Relaxed surfaces of Ti12Li8FB32 (P-6m2)

Miller indices refer to the conventional cell with roughly a = 6.0 Å, c = 15.6 Å. A slab's termination, or an adsorbate's site, needn't be the most stable one. Unless it was free, the lattice is the bulk crystal's, which may come from another functional.

A (0001) slab (32 B, 1 F, 8 Li and 12 Ti atoms), relaxed in r2SCAN with the first 24 atoms held:
53
Lattice="6.0482 0 0 -3.0241 5.2379 0 0 0 28.8488" pbc="T T F"
Ti 0 0 11.944
Ti 3.024 0.004 11.949
Ti 1.516 2.617 11.949
Ti 4.532 2.617 11.949
B 1.512 0.873 13.556
B 4.536 0.873 13.556
B 0 1.746 13.557
B 3.024 1.746 13.557
B 0 3.492 13.558
B 3.024 3.492 13.556
B -1.512 4.365 13.557
B 1.512 4.365 13.557
Ti 0 0 15.168
Ti 3.024 0 15.168
Ti -1.512 2.619 15.168
Ti 1.512 2.619 15.168
B 1.512 0.873 16.779
B 4.536 0.873 16.779
B 0 1.746 16.778
B 3.024 1.746 16.778
B 0 3.492 16.777
B 3.024 3.492 16.779
B -1.512 4.365 16.778
B 1.512 4.365 16.778
F 0 3.492 7.634
Li -1.324 2.728 8.752
Li 1.324 2.728 8.752
Li 0 5.02 8.752
Li 0 0 8.963
B 1.517 0.876 10.324
B 4.531 0.876 10.324
B 3.024 1.746 10.299
B 3.024 3.486 10.324
B 0 1.746 10.374
B 0 3.492 10.448
B -1.512 4.365 10.374
B 1.512 4.365 10.374
Ti 0 0 18.394
Ti 3.024 0 18.393
Ti -1.512 2.619 18.393
Ti 1.512 2.619 18.393
B 1.512 0.873 19.975
B 4.536 0.873 19.975
B 0 1.746 19.975
B 3.024 1.746 19.974
B 0 3.492 19.975
B 3.024 3.492 19.975
B -1.512 4.365 19.975
B 1.512 4.365 19.975
Li 0 0 21.391
Li 3.024 0 21.391
Li -1.512 2.619 21.391
Li 1.512 2.619 21.391

A (10-12) slab (96 B, 3 F, 24 Li and 36 Ti atoms), relaxed in r2SCAN with the first 58 atoms held:
159
Lattice="6.0482 0 0 0 18.8206 0 0 0 27.4799" pbc="T T F"
Li 0 4.741 11.423
B 1.508 6.556 11.427
B 4.54 6.556 11.427
B 0 17.945 11.701
B 3.024 17.976 11.725
Li 1.397 0.923 11.779
Li 4.651 0.923 11.779
F 0 2.607 11.936
B 1.512 13.842 12.108
B 4.536 13.842 12.108
Ti 0 15.668 12.28
Ti 3.024 15.666 12.274
B 1.516 17.482 12.442
B 4.532 17.482 12.442
B 0 9.708 12.49
B 3.024 9.708 12.49
Ti 1.512 11.532 12.662
Ti 4.537 11.532 12.662
B 0 13.357 12.833
B 3.024 13.355 12.832
B 1.51 5.605 12.895
B 4.538 5.605 12.895
Ti 0 7.403 13.042
Ti 3.024 7.396 13.043
B 1.512 9.221 13.215
B 4.536 9.221 13.215
Li 1.397 3.394 13.434
Li 4.651 3.394 13.434
B 3.024 5.095 13.608
B 0 5.156 13.644
B 1.514 16.485 13.88
B 4.534 16.485 13.88
Li 0 18.145 13.94
Li 3.024 18.175 14.12
B 0 12.384 14.283
B 3.024 12.384 14.283
Ti 1.508 14.204 14.455
Ti 4.54 14.204 14.455
B 0 16.02 14.623
B 3.024 15.964 14.58
B 1.512 8.25 14.666
B 4.536 8.25 14.666
Ti 0 10.074 14.837
Ti 3.024 10.074 14.837
B 3.024 4.116 15.048
B 1.512 11.899 15.009
B 4.536 11.899 15.009
B 0 4.149 15.068
Ti 1.516 5.941 15.223
Ti 4.532 5.941 15.223
B 0 7.765 15.392
B 3.024 7.764 15.391
Li 0 2.003 15.735
Li 3.024 1.825 15.775
B 1.516 3.641 15.778
B 4.532 3.641 15.778
B 3.024 15.03 16.053
B 0 15.061 16.077
B 3.024 1.882 7.57
Li 1.711 3.757 7.603
Li 4.337 3.757 7.603
B 0 2.09 7.695
B 1.509 16.813 7.834
B 4.539 16.813 7.834
B 1.513 1.54 7.952
B 4.535 1.54 7.952
Ti 0 18.502 7.953
Ti 3.024 18.464 7.969
F 3.024 5.002 8.159
B 0 12.723 8.22
B 3.024 12.723 8.22
Ti 1.511 14.4 8.345
Ti 4.537 14.4 8.345
B 0 16.247 8.368
B 3.024 16.243 8.369
B 1.514 8.683 8.659
B 4.534 8.683 8.659
Ti 0 10.301 8.712
Ti 3.024 10.31 8.715
B 1.512 12.155 8.764
B 4.537 12.155 8.764
Li 1.664 6.335 9.052
Li 4.385 6.335 9.052
B 0 8.08 9.227
B 3.024 8.134 9.273
B 1.509 0.523 9.499
B 4.539 0.523 9.499
Li 3.024 2.223 9.684
B 0 15.268 9.896
B 3.024 15.268 9.899
Li 0 2.264 9.998
Ti 1.516 17.078 10.135
Ti 4.532 17.078 10.135
B 0 0.031 10.215
B 3.024 0.097 10.262
B 1.512 11.171 10.294
B 4.536 11.171 10.294
Ti 0 12.988 10.521
Ti 3.024 12.988 10.521
B 1.511 14.797 10.64
B 4.537 14.797 10.64
B 0 7.02 10.66
B 3.024 7.08 10.711
Ti 1.508 8.86 10.905
Ti 4.54 8.86 10.905
B 0 10.684 11.027
B 3.024 10.685 11.03
Li 3.024 4.94 11.377
Li 1.653 16.807 16.177
Li 4.395 16.807 16.177
B 1.512 10.919 16.471
B 4.536 10.919 16.471
Ti 0 12.742 16.593
Ti 3.024 12.737 16.592
B 1.515 14.564 16.815
B 4.533 14.564 16.815
B 0 6.806 16.857
B 3.024 6.806 16.856
F 3.024 18.199 16.859
Ti 1.512 8.619 16.976
Ti 4.537 8.619 16.976
B 0 10.432 17.205
B 3.024 10.432 17.205
B 1.515 2.701 17.267
B 4.533 2.701 17.267
Ti 3.024 4.529 17.349
Ti 0 4.517 17.354
B 1.511 6.337 17.599
B 4.537 6.337 17.599
Li 1.694 0.437 17.861
Li 4.354 0.437 17.861
B 0 2.255 18.011
B 3.024 2.325 18.048
B 1.513 13.501 18.26
B 4.535 13.501 18.26
Li 0 15.161 18.358
Li 3.024 15.169 18.355
B 0 9.447 18.736
B 3.024 9.446 18.735
Ti 1.512 11.29 18.782
Ti 4.536 11.29 18.782
B 0 12.919 18.845
B 3.024 12.916 18.846
B 1.512 5.356 19.128
B 4.536 5.356 19.128
Ti 0 7.198 19.151
Ti 3.024 7.199 19.151
B 1.512 8.878 19.279
B 4.536 8.878 19.279
Ti 1.505 3.104 19.542
Ti 4.543 3.104 19.542
B 0 1.271 19.569
B 3.024 1.345 19.648
B 0 4.789 19.657
B 3.024 4.797 19.656
B 1.512 0.845 20.08
B 4.537 0.845 20.08
Li 0 18.503 21.044
Li 3.024 18.611 21.161

A (10-12) slab (160 B, 5 F, 40 Li and 60 Ti atoms), relaxed in r2SCAN with the first 58 atoms held:
265
Lattice="6.0482 0 0 0 18.8206 0 0 0 36.1829" pbc="T T F"
Li 3.024 1.825 15.775
B 1.516 3.641 15.778
B 4.532 3.641 15.778
B 3.024 15.03 16.053
B 0 15.061 16.077
Li 1.627 16.828 16.13
Li 4.421 16.828 16.13
F 3.024 18.513 16.288
B 1.512 10.926 16.459
B 4.536 10.926 16.459
Ti 0 12.75 16.625
Ti 3.024 12.752 16.632
B 0 6.793 16.841
B 3.024 6.792 16.842
B 1.508 14.566 16.794
B 4.54 14.566 16.794
Ti 1.512 8.616 17.013
Ti 4.536 8.616 17.013
B 1.514 2.69 17.247
B 4.534 2.69 17.247
B 0 10.439 17.184
B 3.024 10.441 17.184
Ti 0 4.481 17.394
Ti 3.024 4.487 17.394
B 1.512 6.306 17.567
B 4.536 6.306 17.567
Li 1.627 0.478 17.786
Li 4.421 0.478 17.786
B 0 2.179 17.959
B 3.024 2.24 17.995
B 1.51 13.57 18.232
B 4.538 13.57 18.232
Li 3.024 15.229 18.291
Li 0 15.26 18.471
B 0 9.469 18.634
B 3.024 9.469 18.635
Ti 1.516 11.289 18.806
Ti 4.532 11.289 18.806
B 0 13.049 18.932
B 1.512 5.335 19.018
B 4.536 5.335 19.018
B 3.024 13.105 18.975
Ti 0 7.159 19.189
Ti 3.024 7.159 19.188
B 0 1.2 19.4
B 3.024 1.234 19.42
B 1.512 8.983 19.36
B 4.536 8.983 19.36
Ti 1.508 3.026 19.575
Ti 4.54 3.026 19.575
B 0 4.848 19.742
B 3.024 4.85 19.743
B 1.508 0.725 20.13
B 4.54 0.725 20.13
Li 0 17.73 20.126
Li 3.024 17.909 20.086
B 0 12.114 20.404
B 3.024 12.145 20.428
B 3.024 1.867 7.554
Li 1.713 3.738 7.581
Li 4.336 3.738 7.581
B 0 2.069 7.672
B 1.509 16.795 7.829
B 4.54 16.795 7.829
B 1.513 1.521 7.935
B 4.535 1.521 7.935
Ti 0 18.482 7.938
Ti 3.024 18.443 7.95
F 3.024 4.984 8.151
B 0 12.716 8.226
B 3.024 12.716 8.226
Ti 1.511 14.388 8.346
Ti 4.537 14.388 8.346
B 0 16.23 8.366
B 3.024 16.226 8.367
B 1.514 8.684 8.66
B 4.534 8.684 8.66
Ti 0 10.3 8.715
Ti 3.024 10.308 8.718
B 1.512 12.147 8.77
B 4.537 12.147 8.77
Li 1.664 6.335 9.041
Li 4.384 6.335 9.041
B 0 8.08 9.222
B 3.024 8.133 9.268
B 1.509 0.5 9.478
B 4.539 0.5 9.478
Li 3.024 2.203 9.668
B 0 15.255 9.901
B 3.024 15.256 9.903
Li 0 2.253 9.961
Ti 1.514 17.062 10.127
Ti 4.534 17.062 10.127
B 0 0.018 10.203
B 3.024 0.077 10.242
B 1.512 11.166 10.298
B 4.536 11.166 10.298
Ti 0 12.979 10.526
Ti 3.024 12.979 10.526
B 0 7.018 10.647
B 1.512 14.784 10.644
B 4.537 14.784 10.644
B 3.024 7.077 10.699
Ti 1.508 8.858 10.91
Ti 4.54 8.858 10.91
B 0 10.681 11.032
B 3.024 10.682 11.036
Li 0 4.746 11.418
Li 3.024 4.941 11.373
B 1.509 6.55 11.402
B 4.54 6.55 11.402
B 0 17.942 11.696
B 3.024 17.956 11.71
Li 1.444 0.87 11.755
Li 4.604 0.87 11.755
F 0 2.717 11.764
B 1.512 13.835 12.121
B 4.536 13.835 12.121
Ti 3.024 15.65 12.274
Ti 0 15.652 12.279
B 1.516 17.471 12.43
B 4.532 17.471 12.43
B 0 9.71 12.499
B 3.024 9.713 12.5
Ti 1.511 11.529 12.667
Ti 4.537 11.529 12.667
B 3.024 13.348 12.839
B 0 13.351 12.839
B 1.51 5.609 12.884
B 4.538 5.609 12.884
Ti 0 7.397 13.039
Ti 3.024 7.395 13.044
B 1.512 9.218 13.217
B 4.536 9.218 13.217
Li 1.432 3.408 13.444
Li 4.617 3.408 13.444
B 3.024 5.1 13.605
B 0 5.151 13.636
B 1.514 16.483 13.88
B 4.534 16.483 13.88
Li 0 18.146 13.934
Li 3.024 18.176 14.12
B 0 12.38 14.29
B 3.024 12.381 14.289
Ti 1.508 14.204 14.453
Ti 4.54 14.204 14.453
B 0 16.024 14.622
B 3.024 15.966 14.579
B 1.511 8.247 14.667
B 4.537 8.247 14.667
Ti 0 10.075 14.841
Ti 3.024 10.074 14.842
B 3.024 4.12 15.049
B 1.512 11.896 15.009
B 4.536 11.896 15.009
B 0 4.144 15.06
Ti 1.515 5.942 15.217
Ti 4.533 5.942 15.217
B 0 7.764 15.391
B 3.024 7.763 15.391
Li 0 2.005 15.73
Li 1.396 13.914 20.486
Li 4.652 13.914 20.486
F 0 15.593 20.648
B 1.512 8.015 20.813
B 4.536 8.015 20.813
Ti 0 9.843 20.997
Ti 3.024 9.84 20.991
B 1.512 11.651 21.145
B 4.536 11.651 21.145
B 0 3.88 21.193
B 3.024 3.88 21.192
Ti 1.511 5.703 21.361
Ti 4.537 5.703 21.361
B 0 7.532 21.537
B 3.024 7.531 21.536
B 1.51 18.589 21.6
B 4.538 18.589 21.6
Ti 0 1.569 21.748
Ti 3.024 1.563 21.748
B 1.512 3.392 21.911
B 4.536 3.392 21.911
Li 1.396 16.37 22.143
Li 4.653 16.37 22.143
B 0 18.143 22.349
B 3.024 18.083 22.312
B 1.514 10.672 22.607
B 4.535 10.672 22.607
Li 0 12.338 22.662
Li 3.024 12.346 22.664
B 0 6.56 22.986
B 3.024 6.558 22.983
Ti 1.509 8.383 23.161
Ti 4.539 8.383 23.161
B 3.024 10.155 23.314
B 1.511 2.424 23.362
B 4.537 2.424 23.362
B 0 10.197 23.351
Ti 0 4.247 23.533
Ti 3.024 4.245 23.532
B 1.512 6.065 23.702
B 4.536 6.065 23.702
B 0 17.132 23.784
B 3.024 17.114 23.766
Ti 1.515 0.123 23.927
Ti 4.534 0.123 23.927
B 0 1.939 24.081
B 3.024 1.936 24.079
Li 0 14.965 24.496
Li 3.024 14.958 24.486
B 1.513 16.634 24.497
B 4.535 16.634 24.497
B 0 9.242 24.812
B 3.024 9.184 24.779
Li 1.672 10.988 24.925
Li 4.377 10.988 24.925
B 1.511 5.091 25.166
B 4.537 5.091 25.166
Ti 0 6.914 25.292
Ti 3.024 6.906 25.29
B 1.514 8.729 25.532
B 4.534 8.729 25.532
B 0 0.986 25.555
B 3.024 0.987 25.555
Ti 1.512 2.796 25.672
Ti 4.536 2.796 25.672
F 3.024 12.231 25.802
B 0 4.605 25.902
B 3.024 4.605 25.902
B 1.515 15.701 25.995
B 4.533 15.701 25.995
Ti 0 17.52 26.067
Ti 3.024 17.533 26.063
B 1.511 0.518 26.297
B 4.537 0.518 26.297
Li 1.713 13.414 26.624
Li 4.336 13.414 26.624
B 0 15.263 26.748
B 3.024 15.33 26.776
B 1.514 7.667 26.969
B 4.534 7.667 26.969
Li 0 9.324 27.076
Li 3.024 9.347 27.064
B 0 3.623 27.429
B 3.024 3.622 27.428
Ti 1.512 5.458 27.482
Ti 4.536 5.458 27.482
B 0 7.082 27.548
B 3.024 7.082 27.549
B 1.512 18.367 27.832
B 4.536 18.367 27.832
Ti 0 1.381 27.853
Ti 3.024 1.382 27.853
B 1.512 3.054 27.972
B 4.536 3.054 27.972
B 0 14.292 28.316
Ti 1.506 16.122 28.268
Ti 4.542 16.122 28.268
B 3.024 14.369 28.395
B 0 17.803 28.365
B 3.024 17.808 28.362
B 1.512 13.878 28.838
B 4.536 13.878 28.838
Li 0 12.75 29.837
Li 3.024 12.852 29.945

A (0001) slab (64 B, 2 F, 16 Li and 24 Ti atoms), relaxed in r2SCAN:
106
Lattice="6.0482 0 0 0 10.4758 0 0 0 30.3356" pbc="T T F"
F 3.024 8.731 7.632
Li 1.703 7.971 8.764
Li 4.345 7.971 8.764
Li 3.024 10.249 8.766
Li 1.514 2.612 8.959
Li 4.534 2.612 8.959
Li 0 5.247 8.955
Li 3.024 5.247 8.965
Li 0 10.464 8.974
B 1.519 0.859 10.348
B 4.53 0.859 10.348
B 3.024 1.733 10.344
B 1.514 6.128 10.341
B 4.535 6.128 10.341
B 0 6.997 10.327
B 0 8.728 10.339
B 0 1.736 10.352
B 0 3.492 10.352
B 3.024 3.489 10.354
B 1.513 4.371 10.352
B 4.535 4.371 10.352
B 3.024 6.993 10.387
B 1.514 9.597 10.388
B 4.535 9.597 10.388
B 3.024 8.731 10.46
Ti 1.512 2.62 11.937
Ti 4.536 2.62 11.937
Ti 0 5.238 11.937
Ti 3.024 5.237 11.943
Ti 0 0.001 11.956
Ti 3.024 0.005 11.961
Ti 1.507 7.854 11.959
Ti 4.541 7.854 11.959
B 1.511 0.874 13.558
B 4.537 0.874 13.558
B 0 1.747 13.557
B 3.024 1.746 13.557
B 0 3.493 13.553
B 3.024 3.493 13.554
B 1.512 4.364 13.554
B 4.537 4.364 13.554
B 1.512 6.11 13.556
B 4.536 6.11 13.556
B 0 6.983 13.558
B 3.024 6.983 13.559
B 0 8.73 13.56
B 3.024 8.729 13.566
B 1.512 9.603 13.562
B 4.536 9.603 13.562
Ti 0 0 15.169
Ti 3.024 0 15.173
Ti 1.512 2.619 15.164
Ti 4.536 2.619 15.164
Ti 0 5.238 15.163
Ti 3.024 5.238 15.167
Ti 1.512 7.857 15.171
Ti 4.536 7.857 15.171
B 1.512 0.872 16.78
B 4.536 0.872 16.78
B 0 1.746 16.776
B 3.024 1.745 16.777
B 0 3.491 16.77
B 3.024 3.492 16.775
B 1.512 4.365 16.773
B 4.536 4.365 16.773
B 1.513 6.112 16.778
B 4.536 6.112 16.778
B 0 6.984 16.779
B 3.024 6.985 16.779
B 0 8.731 16.781
B 3.024 8.731 16.782
B 1.513 9.602 16.782
B 4.536 9.602 16.782
Ti 3.024 0.001 18.398
Ti 1.517 2.616 18.376
Ti 4.531 2.616 18.376
Ti 0 5.243 18.375
Ti 3.024 5.239 18.38
Ti 1.512 7.858 18.398
Ti 4.536 7.858 18.398
Ti 0 10.475 18.393
B 0 1.755 19.949
B 0 3.493 19.876
B 1.511 4.359 19.947
B 4.538 4.359 19.947
B 1.51 0.89 19.994
B 4.538 0.89 19.994
B 3.024 1.759 20.009
B 3.024 3.49 19.996
B 1.506 6.097 19.987
B 4.543 6.097 19.987
B 0 6.97 19.992
B 3.024 6.974 19.984
B 0 8.727 19.981
B 3.024 8.73 19.984
B 1.511 9.609 19.984
B 4.537 9.609 19.984
Li 0 0.009 21.371
Li 3.024 0.009 21.38
Li 3.024 5.226 21.362
Li 1.51 7.85 21.376
Li 4.538 7.85 21.376
Li 1.321 2.733 21.571
Li 4.727 2.733 21.571
Li 0 5.011 21.57
F 0 3.494 22.704

A (10-12) slab (96 B, 3 F, 24 Li and 36 Ti atoms), relaxed in r2SCAN with the first 58 atoms held:
159
Lattice="6.0482 0 0 0 18.8206 0 0 0 27.518" pbc="T T F"
B 0 8.01 11.429
B 3.024 8.071 11.465
B 1.51 0.58 11.701
B 4.538 0.58 11.701
Li 3.024 2.24 11.761
Li 0 2.27 11.941
B 0 15.3 12.104
B 3.024 15.3 12.105
Ti 1.516 17.12 12.276
Ti 4.532 17.12 12.276
B 0 0.059 12.402
B 3.024 0.115 12.444
B 1.512 11.166 12.488
B 4.536 11.166 12.488
Ti 0 12.99 12.659
Ti 3.024 12.99 12.658
B 1.512 14.814 12.83
B 4.536 14.814 12.83
B 0 7.031 12.87
B 3.024 7.065 12.89
Ti 1.508 8.857 13.045
Ti 4.54 8.857 13.045
B 0 10.679 13.212
B 3.024 10.681 13.213
Li 0 4.741 13.596
Li 3.024 4.919 13.556
B 1.508 6.556 13.6
B 4.54 6.556 13.6
B 0 17.945 13.874
B 3.024 17.976 13.898
Li 1.397 0.923 13.952
Li 4.651 0.923 13.952
F 0 2.607 14.109
B 1.512 13.842 14.28
B 4.536 13.842 14.28
Ti 3.024 15.666 14.446
Ti 0 15.668 14.453
B 1.516 17.482 14.615
B 4.532 17.482 14.615
B 0 9.708 14.663
B 3.024 9.708 14.663
Ti 1.512 11.532 14.835
Ti 4.537 11.532 14.835
B 0 13.357 15.006
B 3.024 13.355 15.005
B 1.51 5.605 15.068
B 4.538 5.605 15.068
Ti 0 7.403 15.215
Ti 3.024 7.396 15.216
B 1.512 9.221 15.388
B 4.536 9.221 15.388
Li 1.397 3.394 15.607
Li 4.651 3.394 15.607
B 3.024 5.095 15.781
B 0 5.156 15.816
B 1.514 16.485 16.053
B 4.534 16.485 16.053
Li 0 18.145 16.113
Li 0 4.901 6.965
B 1.528 3.416 7.553
B 4.521 3.416 7.553
B 0 18.265 7.829
B 3.024 18.258 7.835
B 0 2.949 7.891
B 3.024 2.886 7.902
Ti 1.521 1.118 7.955
Ti 4.527 1.118 7.955
Li 3.024 5.086 7.959
B 1.512 14.181 8.215
B 4.536 14.181 8.215
Ti 0 15.858 8.345
Ti 3.024 15.859 8.346
B 1.51 17.696 8.366
B 4.538 17.696 8.366
B 0 10.147 8.651
B 3.024 10.147 8.651
Ti 1.513 11.774 8.715
Ti 4.536 11.774 8.715
B 0 13.613 8.76
B 3.024 13.613 8.757
Li 0 7.907 9.152
Li 3.024 7.897 9.196
B 1.513 9.566 9.238
B 4.535 9.566 9.238
B 3.024 1.934 9.483
B 0 1.997 9.478
Li 1.649 3.804 9.723
Li 4.399 3.804 9.723
B 1.511 16.721 9.896
B 4.537 16.721 9.896
F 3.024 5.247 9.958
Ti 0 18.537 10.126
Ti 3.024 18.526 10.138
B 1.509 1.544 10.245
B 4.539 1.544 10.245
B 0 12.632 10.291
B 3.024 12.633 10.291
Ti 1.512 14.443 10.519
Ti 4.536 14.443 10.519
B 0 16.252 10.639
B 3.024 16.255 10.639
B 1.513 8.524 10.694
B 4.535 8.524 10.694
Ti 0 10.324 10.905
Ti 3.024 10.333 10.907
B 1.512 12.146 11.027
B 4.537 12.146 11.027
Li 1.631 6.315 11.265
Li 4.417 6.315 11.265
Li 3.024 18.167 16.142
B 0 12.379 16.468
B 3.024 12.377 16.465
Ti 1.509 14.2 16.587
Ti 4.54 14.2 16.587
B 0 16.015 16.824
B 3.024 15.975 16.78
B 1.512 8.27 16.856
B 4.537 8.27 16.856
Ti 0 10.077 16.975
Ti 3.024 10.075 16.973
B 3.024 4.173 17.248
B 1.512 11.891 17.201
B 4.536 11.891 17.201
B 0 4.177 17.255
Ti 1.516 5.991 17.369
Ti 4.532 5.991 17.369
B 0 7.799 17.599
B 3.024 7.799 17.597
Li 3.024 2.006 17.712
Li 0 1.975 17.762
B 1.514 3.718 17.989
B 4.534 3.718 17.989
B 3.024 14.928 18.221
B 0 14.976 18.264
Li 1.663 16.735 18.439
Li 4.386 16.735 18.439
B 1.512 10.91 18.731
B 4.536 10.91 18.731
Ti 0 12.76 18.784
Ti 3.024 12.754 18.781
B 1.514 14.379 18.835
B 4.534 14.379 18.835
B 0 6.82 19.123
B 3.024 6.829 19.134
Ti 1.51 8.668 19.152
Ti 4.538 8.668 19.152
B 0 10.344 19.277
B 3.024 10.341 19.275
F 3.024 18.043 19.359
Ti 0 4.56 19.53
Ti 3.024 4.616 19.532
B 1.507 2.719 19.567
B 4.541 2.719 19.567
B 1.508 6.259 19.665
B 4.54 6.259 19.665
Li 1.698 0.481 19.85
Li 4.35 0.481 19.85
B 0 2.204 19.911
B 3.024 2.36 19.882

A (10-13) slab (96 B, 3 F, 24 Li and 36 Ti atoms), relaxed in r2SCAN with the first 60 atoms held:
159
Lattice="6.0482 0 0 3.0241 22.1674 0 0 0 25.8516" pbc="T T F"
Li 4.651 17.397 10.906
Li 7.446 17.397 10.906
B 3.024 1.432 11.045
B 6.048 1.461 11.07
B 4.532 15.049 11.113
B 7.564 15.049 11.113
Li 6.048 21.21 11.307
Li 3.024 21.393 11.303
F 6.048 19.018 11.391
B 1.512 5.561 11.481
B 4.536 5.561 11.481
Ti 1.516 3.187 11.574
Ti 4.532 3.187 11.574
B 1.516 0.823 11.667
B 4.532 0.823 11.667
B 3.024 9.689 11.917
B 6.048 9.689 11.917
Ti 3.024 7.316 12.007
Ti 6.048 7.316 12.007
B 3.024 4.942 12.096
B 6.048 4.943 12.098
B 4.534 13.79 12.327
B 7.562 13.79 12.327
Ti 4.54 11.441 12.443
Ti 7.557 11.441 12.443
B 1.512 9.071 12.534
B 4.536 9.071 12.534
Li 6.048 15.405 12.711
B 3.024 13.141 12.911
Li 3.024 15.4 12.894
B 4.538 21.769 12.92
B 7.558 21.769 12.92
B 6.048 13.188 12.964
Li 4.651 19.495 13.014
Li 7.446 19.495 13.014
B 3.024 3.704 13.328
B 6.048 3.704 13.328
Ti 3.024 1.335 13.417
Ti 6.048 1.329 13.416
B 3.024 21.129 13.519
B 6.048 21.182 13.566
B 1.512 7.833 13.765
B 4.536 7.833 13.765
B 1.512 3.085 13.944
B 4.536 3.085 13.944
Ti 1.512 5.459 13.854
Ti 4.536 5.459 13.854
B 3.024 11.936 14.172
B 6.048 11.962 14.201
Ti 3.024 9.589 14.292
Ti 6.048 9.589 14.285
B 3.024 7.215 14.381
B 6.048 7.213 14.379
Li 4.421 13.684 14.601
Li 7.675 13.684 14.601
B 3.024 19.886 14.739
B 4.54 11.336 14.807
B 7.557 11.336 14.807
B 6.048 19.915 14.765
Li 6.048 17.68 14.997
B 3.024 5.305 7.524
B 6.048 5.301 7.517
Li 6.048 2.671 7.592
Li 3.024 3.031 7.556
F 6.048 0.755 7.877
Ti 1.51 6.889 7.893
Ti 4.538 6.889 7.893
B 1.512 9.357 7.887
B 4.536 9.357 7.887
B 1.507 4.62 7.982
B 4.542 4.62 7.982
B 3.024 8.692 8.308
B 6.048 8.694 8.309
Ti 3.024 10.976 8.34
Ti 6.048 10.976 8.34
B 3.024 13.44 8.317
B 6.048 13.433 8.325
Li 3.024 18.947 8.351
B 4.534 12.778 8.732
B 7.562 12.778 8.732
B 4.553 17.386 8.744
B 7.544 17.386 8.744
Ti 4.544 15.056 8.772
Ti 7.552 15.056 8.772
B 6.048 16.809 9.036
B 3.024 16.87 9.021
Li 1.323 1.018 9.213
Li 4.725 1.018 9.213
B 1.51 3.326 9.204
B 4.538 3.326 9.204
Li 6.048 18.988 9.379
B 3.024 7.429 9.613
B 6.048 7.429 9.614
B 3.024 2.664 9.792
Ti 3.024 5.048 9.764
Ti 6.048 5.055 9.764
B 6.048 2.749 9.878
B 4.536 11.521 10.033
B 7.561 11.521 10.033
B 1.513 6.808 10.239
B 4.535 6.808 10.239
Ti 1.512 9.164 10.195
Ti 4.536 9.164 10.195
B 3.024 15.629 10.432
B 6.048 15.578 10.431
Ti 3.024 13.265 10.622
Ti 6.048 13.255 10.631
B 3.024 10.914 10.668
B 6.048 10.917 10.669
Li 3.024 17.691 14.811
B 1.512 1.857 15.195
B 4.536 1.857 15.195
Ti 4.532 21.685 15.248
Ti 7.565 21.685 15.248
B 4.532 19.334 15.408
B 7.564 19.334 15.408
B 3.024 5.964 15.621
B 6.048 5.964 15.62
Ti 3.024 3.605 15.666
Ti 6.048 3.605 15.663
B 3.024 1.248 15.828
B 6.048 1.249 15.827
F 3.024 14.607 16.018
Ti 1.512 7.722 16.101
Ti 4.536 7.722 16.101
B 1.513 10.091 16.062
B 4.535 10.091 16.062
B 1.512 5.34 16.244
B 4.536 5.34 16.244
Li 3.024 11.74 16.408
Li 6.048 11.688 16.416
B 3.024 9.462 16.688
B 6.048 9.457 16.686
Li 4.371 15.794 16.672
Li 7.726 15.794 16.672
B 4.544 18.051 16.792
B 7.552 18.051 16.792
B 3.024 17.636 17.011
B 6.048 17.47 17.091
Ti 3.024 19.913 17.097
Ti 6.048 19.858 17.08
B 3.024 22.161 17.139
B 6.048 22.156 17.129
Ti 1.514 1.792 17.521
Ti 4.534 1.792 17.521
B 4.54 21.497 17.548
B 7.556 21.497 17.548
B 1.511 4.074 17.553
B 4.537 4.074 17.553
B 3.024 8.129 17.885
B 6.048 8.128 17.887
B 3.024 3.411 17.974
B 6.048 3.409 17.974
Ti 3.024 5.864 17.961
Ti 6.048 5.864 17.96
B 1.512 7.441 18.342
B 4.536 7.441 18.342
Li 1.511 9.715 18.31
Li 4.537 9.715 18.31
